Relaxed structures from a DFT study of these cases:
- tricarbonyl(trimethylenemethane)ruthenium adsorbed on a full inhibitor layer of butylphosphonic acid (bound by BuPO3H2 + OH* → PC4H10O3* + H2O; 3.4 per nm²) on amorphous TiO2 with 4.1 OH per nm²
- the reaction [C4H11O3P]* + Ru(tmm)(CO)3 → [C4H11O3P]Ru(tmm)(CO)2* + CO (Ru(tmm)(CO)3 = tricarbonyl(trimethylenemethane)ruthenium) at a full inhibitor layer of butylphosphonic acid (bound by BuPO3H2 + OH* → PC4H10O3* + H2O; 3.4 per nm²) on amorphous TiO2 with 4.1 OH per nm²
- the reaction Ru(tmm)(CO)3 → Ru(tmm)(CO)2* + CO (Ru(tmm)(CO)3 = tricarbonyl(trimethylenemethane)ruthenium) at a full inhibitor layer of butylphosphonic acid (bound by BuPO3H2 + OH* → PC4H10O3* + H2O; 3.4 per nm²) on amorphous TiO2 with 4.1 OH per nm²
- the reaction O-H* + Ru(tmm)(CO)3 → O-Ru(CO)3(tmm·H)* (Ru(tmm)(CO)3 = tricarbonyl(trimethylenemethane)ruthenium) at a full inhibitor layer of butylphosphonic acid (bound by BuPO3H2 + OH* → PC4H10O3* + H2O; 3.4 per nm²) on amorphous TiO2 with 4.1 OH per nm²
- tricarbonyl(trimethylenemethane)ruthenium adsorbed on a full inhibitor layer of butylphosphonic acid (bound by BuPO3H2 + OH* → PC4H10O3* + H2O; 3.4 per nm²), less one molecule per cell, on amorphous TiO2 with 4.1 OH per nm²
- the reaction [C4H10O3P]* + Ru(tmm)(CO)3 → [C4H10O3P]Ru(tmm)(CO)2* + CO (Ru(tmm)(CO)3 = tricarbonyl(trimethylenemethane)ruthenium) at a full inhibitor layer of butylphosphonic acid (bound by BuPO3H2 + OH* → PC4H10O3* + H2O; 3.4 per nm²), less one molecule per cell, on amorphous TiO2 with 4.1 OH per nm²
- the reaction O-H* + Ru(tmm)(CO)3 → O-Ru(CO)3(tmm·H)* (Ru(tmm)(CO)3 = tricarbonyl(trimethylenemethane)ruthenium) at a full inhibitor layer of butylphosphonic acid (bound by BuPO3H2 + OH* → PC4H10O3* + H2O; 3.4 per nm²), less one molecule per cell, on amorphous TiO2 with 4.1 OH per nm²
- the reaction Ru(tmm)(CO)3 → Ru(tmm)(CO)2* + CO (Ru(tmm)(CO)3 = tricarbonyl(trimethylenemethane)ruthenium) at a full inhibitor layer of butylphosphonic acid (bound by BuPO3H2 + OH* → PC4H10O3* + H2O; 3.4 per nm²), less one molecule per cell, on amorphous TiO2 with 4.1 OH per nm²

They can include metastable forms and reference structures, such as a clean host or a free molecule. Learned potentials proposed many of the starting structures, and made any amorphous part.

A slab (C23H48O86P4RuTi36), relaxed in r2SCAN+rVV10 with the first 47 atoms held:
198
Lattice="13 0 0 -6.5 11.2583 0 0 0 32.5" pbc="T T F"
O 7.145 3.862 6
O -3.152 5.491 6.403
O 4.19 3.112 6.476
O 3.922 0.177 6.751
Ti 8.773 4.061 6.781
O -2.293 8.465 6.923
O 9.6 2.466 7.042
Ti 5.65 3.967 7.07
Ti -2.344 6.75 7.476
Ti 3.905 1.723 7.724
O 5.365 5.664 7.66
Ti -2.189 10.043 7.885
O -0.652 6.258 7.987
Ti 9.406 1.253 8.396
O 8.118 4.448 8.43
O 4.618 8.38 8.356
O 4.009 11.092 8.418
O 5.609 2.754 8.466
O 7.615 0.843 8.588
O 2.293 1.978 8.579
O -0.467 9.516 8.633
O -3.709 9.711 8.83
Ti 5.281 6.845 9.042
O 4.681 0.531 9.054
O -3.212 6.684 9.059
O 7.301 7.459 9.077
O 1.489 4.777 9.332
O 6.505 10.214 9.358
Ti 4.756 9.804 9.48
Ti 6.247 1.338 9.596
Ti 8.244 5.801 9.605
Ti 0.101 5.889 9.558
Ti -5.105 9.102 9.731
O 9.809 2.031 9.945
O 3.756 6.204 9.909
Ti 1.299 1.832 10.098
Ti 0.307 9.35 10.187
O 2.165 9.78 10.227
O -0.526 1.768 10.281
O 6.402 5.481 10.282
O 0.693 7.411 10.531
Ti 2.87 4.807 10.566
O -1.097 5.112 10.661
O 4.293 3.589 10.766
O 5.373 8.192 10.752
O -0.17 11.157 10.923
O 1.778 0.325 10.963
O 6.778 2.572 11.096
O 8.884 5.023 11.149
Ti 10.99 1.417 11.197
O 1.829 3.086 11.322
O -1.362 8.971 11.342
O 4.383 10.728 11.255
Ti 5.803 4.262 11.441
O -4.468 8.796 11.447
Ti -2.46 4.952 11.813
Ti 2.69 10.099 11.94
O 10.668 3.059 12.146
O 1.981 5.53 12.099
O 8.802 0.69 12.172
O 4.695 5.619 12.308
Ti 1.522 7.307 12.285
O 3.138 8.159 12.345
Ti -2.905 8.586 12.275
Ti 5.111 7.545 12.396
O 0.948 9.32 12.416
O -2.512 6.78 12.461
Ti 7.454 1.764 12.655
Ti -0.72 10.33 12.729
Ti 2.182 0.092 12.756
O -2.683 10.514 12.827
O 6.849 7.057 12.957
O 11.916 1.195 13.093
Ti 1.92 3.404 13.187
O 6.251 3.941 13.373
O 5.536 9.093 13.411
O 6.267 0.695 13.491
O 2.277 1.668 13.578
O -2.126 4.818 13.745
O -5.514 10.428 13.739
Ti -1.44 3.031 13.827
O 0.284 3.682 13.805
O 0.4 6.837 13.777
H 0.243 5.883 13.897
O -3.764 8.218 14.019
Ti 7.33 8.439 13.998
Ti 5.349 10.868 14.034
O 8.283 2.591 14.111
Ti 4.755 5.046 14.135
O 3.234 4.117 14.237
O -0.893 9.226 14.229
O 3.549 10.595 14.152
Ti -2.964 6.461 14.353
O 4.461 6.852 14.43
O 8.552 5.541 14.94
H 7.157 0.274 15.039
Ti 7.406 4.194 15.04
O 1.607 8.678 15.204
O 10.676 2.534 15.289
Ti -0.197 8.029 15.4
O -1.78 6.993 15.525
O 7.928 0.273 15.639
H 4.231 1.9 15.596
O 5.881 5.013 15.662
O 6.781 7.982 15.662
O 12.284 0.079 15.783
Ti 9.021 1.879 15.756
Ti 2.7 9.886 15.819
Ti 5.108 7.398 16.084
O 4.233 8.928 16.216
H 4.957 0.519 16.415
C 4.701 1.576 16.529
O 8.063 3.175 16.503
O 0.115 3.874 16.561
H 2.219 6.202 16.557
O 0.557 6.326 16.609
H 5.636 2.131 16.654
O 3.21 6.073 16.655
O 10.068 0.509 16.852
H 2.853 3.534 16.857
H -0.313 3.005 16.969
H -2.424 5.145 16.992
P 11.619 0.547 17.132
O -0.337 8.939 17.092
P -0.072 5.167 17.39
H -5.627 9.896 17.513
H 2.888 1.131 17.576
O -0.886 1.877 17.6
C 3.753 1.79 17.705
H 5.222 4.124 17.719
O 2.035 9.661 17.666
C 3.238 3.223 17.832
C -1.792 5.233 17.874
H 8.365 5.168 17.893
H 8.23 6.929 17.878
O 5.066 6.804 17.956
P 3.81 5.928 18.141
H -2.246 7.312 18.172
P 0.655 9.324 18.208
H 6.391 0.246 18.295
C 4.307 4.215 18.309
H 5.003 9.675 18.271
H 1.037 0.147 18.397
H -1.895 4.284 18.422
C -5.939 10.42 18.422
C 5.541 10.614 18.402
H 2.392 3.249 18.52
C 8.293 6.051 18.53
H 4.237 1.486 18.643
H 6.782 2.351 18.838
O 0.634 4.999 18.777
C -2.188 6.401 18.776
H -3.463 9.241 18.835
H 1.471 5.518 18.963
H 7.35 5.982 19.074
C -0.027 10.727 19.061
O 2.798 6.367 19.16
H 1.604 7.621 19.207
O 0.789 8.182 19.269
H 5.206 11.069 19.341
H 4.571 4.046 19.356
H -1.045 10.479 19.378
C -3.522 6.154 19.479
H -1.406 6.562 19.522
H 8.354 2.466 19.615
H 7.212 8.634 19.622
C -5.432 9.669 19.648
C -3.911 9.71 19.717
H -3.559 10.745 19.748
C 7.277 2.446 19.807
H 0.354 2.498 19.868
H 1.882 11.228 19.933
H 1.966 1.642 20.084
H 9.555 5.238 20.077
H 6.995 3.416 20.22
H -3.693 6.966 20.191
C 0.831 11.193 20.241
C 1.063 2.028 20.54
H -3.526 9.199 20.601
H 7.148 10.123 20.551
C 6.916 1.312 20.758
H 5.838 1.318 20.956
H 0.762 10.451 21.039
C 0.598 1.409 21.74
H 7.402 1.483 21.723
O 0.331 5.911 21.655
H -1.246 2.547 21.76
O 4.401 3.738 21.852
C 0.771 4.89 21.918
C 3.294 3.547 22.085
H 2.532 0.534 22.186
C -0.497 2.069 22.379
Ru 1.458 3.174 22.432
C 1.628 0.946 22.619
H -0.828 1.715 23.348
H 1.352 0.567 23.595
C 1.491 3.545 24.307
O 1.496 3.731 25.435

A slab (C16H42O83P4Ti36), relaxed in r2SCAN+rVV10 with the first 47 atoms held:
181
Lattice="13 0 0 -6.5 11.2583 0 0 0 30" pbc="T T F"
O 7.145 3.862 6
O -3.152 5.491 6.403
O 4.19 3.112 6.476
O 3.922 0.177 6.751
Ti 8.773 4.061 6.781
O -2.293 8.465 6.923
O 9.6 2.466 7.042
Ti 5.65 3.967 7.07
Ti -2.344 6.75 7.475
Ti 3.905 1.723 7.724
O 5.365 5.664 7.66
Ti -2.189 10.043 7.885
O -0.652 6.258 7.987
Ti 9.406 1.253 8.396
O 8.118 4.448 8.43
O 4.618 8.38 8.356
O 4.009 11.092 8.418
O 5.609 2.754 8.466
O 7.615 0.843 8.588
O 2.293 1.978 8.579
O -0.467 9.516 8.633
O -3.709 9.711 8.83
Ti 5.281 6.845 9.042
O 4.681 0.531 9.054
O -3.212 6.684 9.059
O 7.301 7.459 9.077
O 1.489 4.777 9.332
O 6.505 10.214 9.357
Ti 4.756 9.804 9.48
Ti 6.247 1.338 9.596
Ti 8.244 5.801 9.605
Ti 0.101 5.889 9.558
Ti -5.105 9.102 9.731
O 9.809 2.031 9.945
O 3.756 6.204 9.909
Ti 1.299 1.832 10.098
Ti 0.307 9.35 10.187
O 2.165 9.78 10.227
O -0.526 1.768 10.281
O 6.402 5.481 10.282
O 0.693 7.411 10.531
Ti 2.87 4.807 10.566
O -1.097 5.112 10.661
O 4.293 3.589 10.766
O 5.373 8.192 10.752
O -0.17 11.157 10.923
O 1.778 0.325 10.963
O 6.775 2.572 11.087
O 8.88 5.013 11.143
Ti 10.988 1.413 11.196
O 1.822 3.085 11.332
O -1.355 8.967 11.342
O 4.39 10.717 11.265
Ti 5.806 4.26 11.445
O -4.478 8.797 11.444
Ti -2.464 4.95 11.81
Ti 2.68 10.11 11.943
O 10.673 3.059 12.133
O 1.997 5.528 12.106
O 8.798 0.695 12.16
Ti 1.524 7.304 12.27
Ti -2.904 8.583 12.258
O 4.714 5.613 12.37
O -2.534 6.777 12.443
Ti 5.089 7.536 12.376
O 3.148 8.151 12.364
O 0.957 9.314 12.412
Ti 2.173 0.074 12.744
Ti 7.443 1.768 12.657
Ti -0.719 10.31 12.753
O -2.687 10.51 12.823
O 6.828 7.046 12.959
O 11.91 1.194 13.082
Ti 1.912 3.383 13.201
O 6.294 3.894 13.351
O 6.278 0.688 13.499
O 5.478 9.033 13.477
O 2.224 1.642 13.579
O -2.149 4.812 13.747
O 0.335 6.84 13.692
O -5.565 10.407 13.675
Ti -1.432 3.029 13.814
O 0.284 3.699 13.845
H 0.288 5.888 13.894
O -3.781 8.232 13.987
Ti 7.328 8.438 13.968
Ti 5.332 10.859 14.016
O 8.319 2.548 14.124
O 3.27 4.037 14.232
Ti 4.787 4.955 14.185
O -0.885 9.211 14.225
O 3.541 10.609 14.158
Ti -3.004 6.461 14.335
O 4.394 6.716 14.641
O 8.512 5.551 14.937
H 7.179 0.274 15.032
Ti 7.453 4.128 15.053
O 1.597 8.671 15.197
O 10.731 2.528 15.297
Ti -0.194 7.947 15.383
O -1.88 7.058 15.513
O 12.322 0.1 15.75
O 7.936 0.269 15.65
O 5.895 4.787 15.701
O 6.852 8.023 15.674
Ti 9.078 1.848 15.761
Ti 2.659 9.884 15.841
Ti 5.174 7.491 16.079
O 0.421 6.148 16.246
O 4.232 8.96 16.241
O 8.168 3.153 16.529
O 0.429 3.684 16.746
H -2.321 4.888 16.726
O 10.107 0.468 16.847
P 11.659 0.511 17.113
H -0.144 2.86 17.099
O -0.26 8.706 17.137
P -0.018 5.075 17.216
H 8.92 6.421 17.339
O -0.905 1.844 17.631
C -1.754 5.024 17.65
O 2.018 9.679 17.671
O 3.257 5.148 17.823
H 5.905 9.624 17.804
H 1.417 0.884 17.898
O 5.139 6.769 17.854
H -4.709 10.432 17.877
H -1.794 7.156 18.014
H 2.313 5.082 18.142
H -1.881 4.099 18.223
P 0.769 9.017 18.258
C 5.606 10.523 18.341
C -2.24 6.249 18.429
C 9.245 6.415 18.384
C 1.547 0.01 18.54
O 0.755 5.328 18.589
H -3.659 8.559 18.604
H -0.357 11.036 18.692
H 8.758 5.55 18.849
P 4.201 5.967 18.751
H 0.796 6.329 18.808
H 7.74 7.895 18.92
H 4.698 10.273 18.898
H 3.623 0.485 18.972
H 5.678 4.202 18.967
C -4.191 7.714 19.049
O 1.146 7.773 19.061
C -0.015 10.216 19.332
C -6.261 10.972 19.268
H 2.531 7.327 19.415
C 2.697 0.262 19.505
H -1.898 6.176 19.467
C 5.181 4.838 19.71
O 3.399 6.854 19.728
H -0.072 0.593 19.839
H -0.905 9.749 19.765
H 1.817 11.163 19.943
H 6.83 6.18 20.046
H 6.908 10.165 19.991
H -3.972 7.715 20.121
H -3.624 10.648 20.14
H 2.477 1.109 20.161
H 4.491 4.2 20.271
C 0.929 10.73 20.417
H 7.561 3.83 20.54
C 6.209 5.496 20.628
H 6.426 1.351 20.706
H 1.278 9.89 21.026
C 6.777 0.514 21.319
C 7.096 4.459 21.308
H 5.696 6.101 21.383
H 8.839 5.714 21.576
H 5.885 0.081 21.786
H 8.608 1.496 21.94
H 6.47 3.791 21.91
C 8.173 5.09 22.176
C 7.733 1.019 22.39
H 8.783 4.33 22.668
H 8.091 0.195 23.011
H 7.257 1.747 23.048
H 7.735 5.722 22.952

A slab (C23H48O86P4RuTi36), relaxed in r2SCAN+rVV10 with the first 47 atoms held:
198
Lattice="13 0 0 -6.5 11.2583 0 0 0 32.5" pbc="T T F"
O 7.145 3.862 6
O -3.152 5.491 6.403
O 4.19 3.112 6.476
O 3.922 0.177 6.751
Ti 8.773 4.061 6.781
O -2.293 8.465 6.923
O 9.6 2.466 7.042
Ti 5.65 3.967 7.07
Ti -2.344 6.75 7.476
Ti 3.905 1.723 7.724
O 5.365 5.664 7.66
Ti -2.189 10.043 7.885
O -0.652 6.258 7.987
Ti 9.406 1.253 8.396
O 8.118 4.448 8.43
O 4.618 8.38 8.356
O 4.009 11.092 8.418
O 5.609 2.754 8.466
O 7.615 0.843 8.588
O 2.293 1.978 8.579
O -0.467 9.516 8.633
O -3.709 9.711 8.83
Ti 5.281 6.845 9.042
O 4.681 0.531 9.054
O -3.212 6.684 9.059
O 7.301 7.459 9.077
O 1.489 4.777 9.332
O 6.505 10.214 9.358
Ti 4.756 9.804 9.48
Ti 6.247 1.338 9.596
Ti 8.244 5.801 9.605
Ti 0.101 5.889 9.558
Ti -5.105 9.102 9.731
O 9.809 2.031 9.945
O 3.756 6.204 9.909
Ti 1.299 1.832 10.098
Ti 0.307 9.35 10.187
O 2.165 9.78 10.227
O -0.526 1.768 10.281
O 6.402 5.481 10.282
O 0.693 7.411 10.531
Ti 2.87 4.807 10.566
O -1.097 5.112 10.661
O 4.293 3.589 10.766
O 5.373 8.192 10.752
O -0.17 11.157 10.923
O 1.778 0.325 10.963
O 6.805 2.568 11.06
Ti 10.985 1.421 11.214
O 8.899 5.041 11.156
O 1.839 3.085 11.327
O -1.34 8.978 11.344
O 4.384 10.705 11.273
Ti 5.835 4.238 11.426
O -4.416 8.808 11.42
Ti -2.452 4.956 11.836
Ti 2.651 10.144 11.884
O 10.69 3.066 12.14
O 2.055 5.55 12.115
O 8.829 0.702 12.183
Ti 1.568 7.329 12.254
Ti -2.875 8.605 12.279
O 4.846 5.694 12.398
Ti 5.101 7.603 12.426
O 3.166 8.212 12.393
O 0.964 9.308 12.417
O -2.489 6.794 12.485
Ti 2.185 0.096 12.735
Ti 7.467 1.818 12.691
Ti -0.694 10.323 12.768
O -2.669 10.537 12.83
O 6.83 7.318 12.99
O 11.847 1.16 13.139
Ti 1.957 3.398 13.187
O 6.411 3.868 13.273
O 6.289 0.72 13.425
O 2.245 1.654 13.591
O -5.584 10.449 13.65
O 0.306 3.745 13.722
Ti -1.396 3.032 13.84
O -2.192 4.798 13.789
O 0.491 6.919 13.77
O 5.263 9.12 13.844
H 0.512 5.98 14.031
O -3.752 8.284 14.028
Ti 7.39 8.61 14.101
O 8.392 2.476 14.193
O 3.361 4.049 14.186
Ti 4.879 4.967 14.204
O -0.891 9.188 14.227
Ti 5.156 10.957 14.27
Ti -2.968 6.492 14.355
O 4.438 6.697 14.71
O 3.389 11.148 14.74
O 8.46 5.688 14.843
Ti 7.608 4.123 15.009
H 5.617 1.806 15.448
O 10.946 2.491 15.373
Ti -0.155 7.966 15.422
O 1.461 9.027 15.422
O -1.823 7.068 15.547
H 5.489 0.054 15.722
H 4.043 1.08 15.717
O 5.979 4.566 15.651
O 6.875 8.242 15.792
O 12.418 0.045 15.913
Ti 9.228 1.829 15.859
C 5.101 1.029 16.005
Ti 5.1 7.848 15.953
O 0.547 6.098 16.18
Ti 2.479 10.176 16.259
O 0.588 3.581 16.411
O 8.491 3.362 16.47
O 4.043 9.156 16.471
O 7.982 0.622 16.593
H -2.131 4.762 16.607
H 0.182 2.737 16.946
P 0.179 4.914 17.052
H 9.264 6.431 17.14
P 11.923 0.543 17.331
O 10.378 0.702 17.259
H 5.476 3.368 17.28
O -0.276 8.489 17.321
C 5.153 1.258 17.47
C -1.552 4.839 17.53
O 5.185 6.801 17.549
O -0.352 1.79 17.74
H -1.334 10.426 17.926
C 5.348 2.548 17.974
H -1.664 3.875 18.034
H 6.51 9.806 18.016
H -1.47 6.904 18.141
O 1.835 9.656 18.053
C -3.513 6.371 18.207
H 2.683 4.991 18.346
C 5.182 0.161 18.358
O 1.002 4.987 18.411
O 3.677 4.974 18.396
C -2.039 6.011 18.395
H -3.252 8.509 18.415
P 0.782 8.608 18.436
C 5.825 10.497 18.52
Ru 7.165 1.297 18.623
H 8.842 5.586 18.603
H 1.101 5.989 18.652
O 1.535 7.314 18.723
H 8.094 7.969 18.685
H 4.909 9.941 18.724
H 1.578 0.762 18.803
P 4.569 6.185 18.796
C 8.436 2.708 18.935
H 4.917 2.811 18.932
C -3.857 7.708 18.851
H 4.692 0.251 19.322
H 6.245 4.648 19.32
H 2.831 7.376 19.287
O 9.145 3.464 19.414
H -1.838 5.791 19.449
C 8.493 0.195 19.517
H -4.496 10.457 19.486
O 3.801 7.221 19.646
C 1.439 0.118 19.675
C 5.872 5.543 19.826
H 6.685 6.275 19.793
C 6.458 11.028 19.814
H -3.674 7.699 19.931
H -1.01 8.47 19.961
C -0.054 9.004 19.985
H -0.293 10.063 19.994
H 12.41 0.651 20.159
O 2.78 11.071 20.25
C 6.515 1.608 20.306
H 6.34 10.266 20.592
H 3.048 1.036 20.828
C 1.98 0.821 20.914
H 4.258 3.507 20.851
H 0.623 6.483 20.895
H 1.466 1.773 21.069
H 3.329 4.961 21.116
H 1.827 8.725 21.051
C 0.754 8.607 21.233
C 5.46 5.257 21.279
O 6.139 1.752 21.38
C 4.204 4.409 21.468
C 0.48 7.187 21.718
H 1.838 0.215 21.813
H 6.305 4.76 21.768
H 5.321 6.211 21.796
H -0.574 7.108 22.01
H 0.513 9.308 22.04
H 2.43 6.856 22.592
C 4.005 4.016 22.925
C 1.378 6.8 22.884
H 3.095 3.428 23.054
H 1.179 5.782 23.222
H 4.844 3.418 23.287
H 3.925 4.9 23.561
H 1.234 7.47 23.735

A slab (C23H48O86P4RuTi36), relaxed in r2SCAN+rVV10 with the first 47 atoms held:
198
Lattice="13 0 0 -6.5 11.2583 0 0 0 32.5" pbc="T T F"
O 7.145 3.862 6
O -3.152 5.491 6.403
O 4.19 3.112 6.476
O 3.922 0.177 6.751
Ti 8.773 4.061 6.781
O -2.293 8.465 6.923
O 9.6 2.466 7.042
Ti 5.65 3.967 7.07
Ti -2.344 6.75 7.476
Ti 3.905 1.723 7.724
O 5.365 5.664 7.66
Ti -2.189 10.043 7.885
O -0.652 6.258 7.987
Ti 9.406 1.253 8.396
O 8.118 4.448 8.43
O 4.618 8.38 8.356
O 4.009 11.092 8.418
O 5.609 2.754 8.466
O 7.615 0.843 8.588
O 2.293 1.978 8.579
O -0.467 9.516 8.633
O -3.709 9.711 8.83
Ti 5.281 6.845 9.042
O 4.681 0.531 9.054
O -3.212 6.684 9.059
O 7.301 7.459 9.077
O 1.489 4.777 9.332
O 6.505 10.214 9.358
Ti 4.756 9.804 9.48
Ti 6.247 1.338 9.596
Ti 8.244 5.801 9.605
Ti 0.101 5.889 9.558
Ti -5.105 9.102 9.731
O 9.809 2.031 9.945
O 3.756 6.204 9.909
Ti 1.299 1.832 10.098
Ti 0.307 9.35 10.187
O 2.165 9.78 10.227
O -0.526 1.768 10.281
O 6.402 5.481 10.282
O 0.693 7.411 10.531
Ti 2.87 4.807 10.566
O -1.097 5.112 10.661
O 4.293 3.589 10.766
O 5.373 8.192 10.752
O -0.17 11.157 10.923
O 1.778 0.325 10.963
O 6.814 2.562 11.06
Ti 10.983 1.427 11.217
O 8.896 5.043 11.158
O 1.837 3.085 11.331
O 4.389 10.706 11.279
Ti 5.843 4.228 11.413
O -4.411 8.816 11.421
O -1.338 8.98 11.357
Ti -2.454 4.964 11.835
Ti 2.651 10.15 11.879
O 10.699 3.074 12.137
O 2.056 5.557 12.114
O 8.844 0.713 12.182
Ti 1.573 7.334 12.253
Ti -2.875 8.614 12.286
O 4.853 5.686 12.362
Ti 5.089 7.586 12.426
O 3.169 8.224 12.379
O 0.969 9.312 12.421
O -2.495 6.802 12.489
Ti 2.171 0.08 12.736
Ti 7.48 1.822 12.694
Ti -0.688 10.317 12.79
O -2.674 10.541 12.844
O 6.823 7.334 12.999
O 11.854 1.173 13.146
Ti 1.955 3.384 13.19
O 6.415 3.88 13.264
O 6.313 0.717 13.434
O 2.215 1.638 13.597
O -5.602 10.427 13.65
O 0.313 3.763 13.737
Ti -1.385 3.049 13.838
O -2.196 4.807 13.785
O 0.513 6.939 13.784
O 5.234 9.113 13.904
H 0.541 5.999 14.046
O -3.751 8.289 14.048
Ti 7.391 8.597 14.134
O 8.411 2.513 14.18
O 3.372 4.028 14.169
Ti 4.873 4.976 14.177
O -0.882 9.194 14.245
Ti 5.149 10.977 14.281
Ti -2.955 6.499 14.361
O 4.384 6.721 14.58
O 3.386 11.213 14.744
O 8.466 5.721 14.855
Ti 7.607 4.156 14.993
H 5.57 1.856 15.449
O 10.971 2.545 15.388
O 1.441 9.081 15.441
O -1.786 7.061 15.545
Ti -0.127 7.965 15.455
O 5.972 4.605 15.629
H 5.578 0.1 15.722
H 4.057 1.005 15.705
Ti 9.25 1.88 15.85
Ti 5.012 7.912 15.819
O 6.819 8.205 15.808
O 12.425 0.091 15.905
C 5.112 1.041 16.003
O 0.62 6.118 16.172
Ti 2.462 10.242 16.266
O 0.664 3.605 16.438
O 4.029 9.236 16.443
O 8.495 3.412 16.453
O 7.986 0.698 16.591
H -2.047 4.947 16.765
H 0.246 2.772 16.96
P 0.295 4.949 17.085
P 11.935 0.576 17.332
O 10.392 0.758 17.256
H 5.366 3.39 17.28
O 4.87 6.735 17.334
O -0.227 8.423 17.389
C 5.14 1.268 17.469
C -1.409 4.869 17.647
H -2.868 7.335 17.553
O -0.319 1.804 17.758
H 6.446 9.781 17.939
H -1.245 10.434 17.911
C 5.269 2.566 17.975
H -1.518 3.841 18.004
H 9.137 5.986 18.058
O 1.839 9.733 18.05
C 5.224 0.165 18.35
O 1.179 5.046 18.394
C -3.082 6.676 18.396
H 2.86 4.998 18.535
P 0.863 8.621 18.463
C 5.809 10.487 18.483
Ru 7.152 1.385 18.605
H 1.3 6.055 18.628
C -1.824 5.88 18.736
O 1.7 7.377 18.741
H 4.873 9.967 18.689
P 4.662 6.324 18.776
H 1.572 0.85 18.936
H 4.85 2.817 18.942
C 8.273 2.929 18.875
O 3.796 5.029 18.867
H -1.015 6.584 18.938
H 6.969 6.523 19.06
H 6.415 4.869 19.192
H -4.501 10.423 19.191
H 4.725 0.224 19.312
O 8.84 3.816 19.315
H 3.053 7.581 19.324
H -4.495 8.049 19.316
C 8.562 0.376 19.475
C 6.211 5.89 19.528
C 1.469 0.016 19.635
C -3.586 7.499 19.573
O 4.033 7.468 19.619
H -1.981 5.334 19.671
C 6.492 10.922 19.783
H -2.85 8.245 19.883
C 0.096 9.033 20.041
H -0.245 10.064 20.001
H -0.797 8.411 20.136
O 9.394 0.026 20.172
H 12.46 0.514 20.22
C 6.484 1.632 20.292
H -3.803 6.871 20.441
H 6.393 10.097 20.5
H 3.148 0.656 20.875
C 2.096 0.377 20.974
H 1.104 6.654 21.049
H 2.071 9 20.966
C 6.262 6.004 21.054
C 1.031 8.798 21.242
H 6.16 7.057 21.335
H 1.578 1.225 21.428
O 6.094 1.723 21.367
H 7.261 5.692 21.374
H 5.271 4.136 21.462
H 4.214 5.526 21.528
H -4.46 10.799 21.677
C 5.216 5.177 21.793
C 0.934 7.396 21.833
H 0.787 9.528 22.02
H -0.086 7.232 22.197
H 2.955 7.336 22.601
C 1.934 7.188 22.962
C 5.4 5.25 23.302
H 1.869 6.181 23.377
H 6.38 4.868 23.597
H 5.327 6.282 23.654
H 4.642 4.666 23.825
H 1.765 7.898 23.776
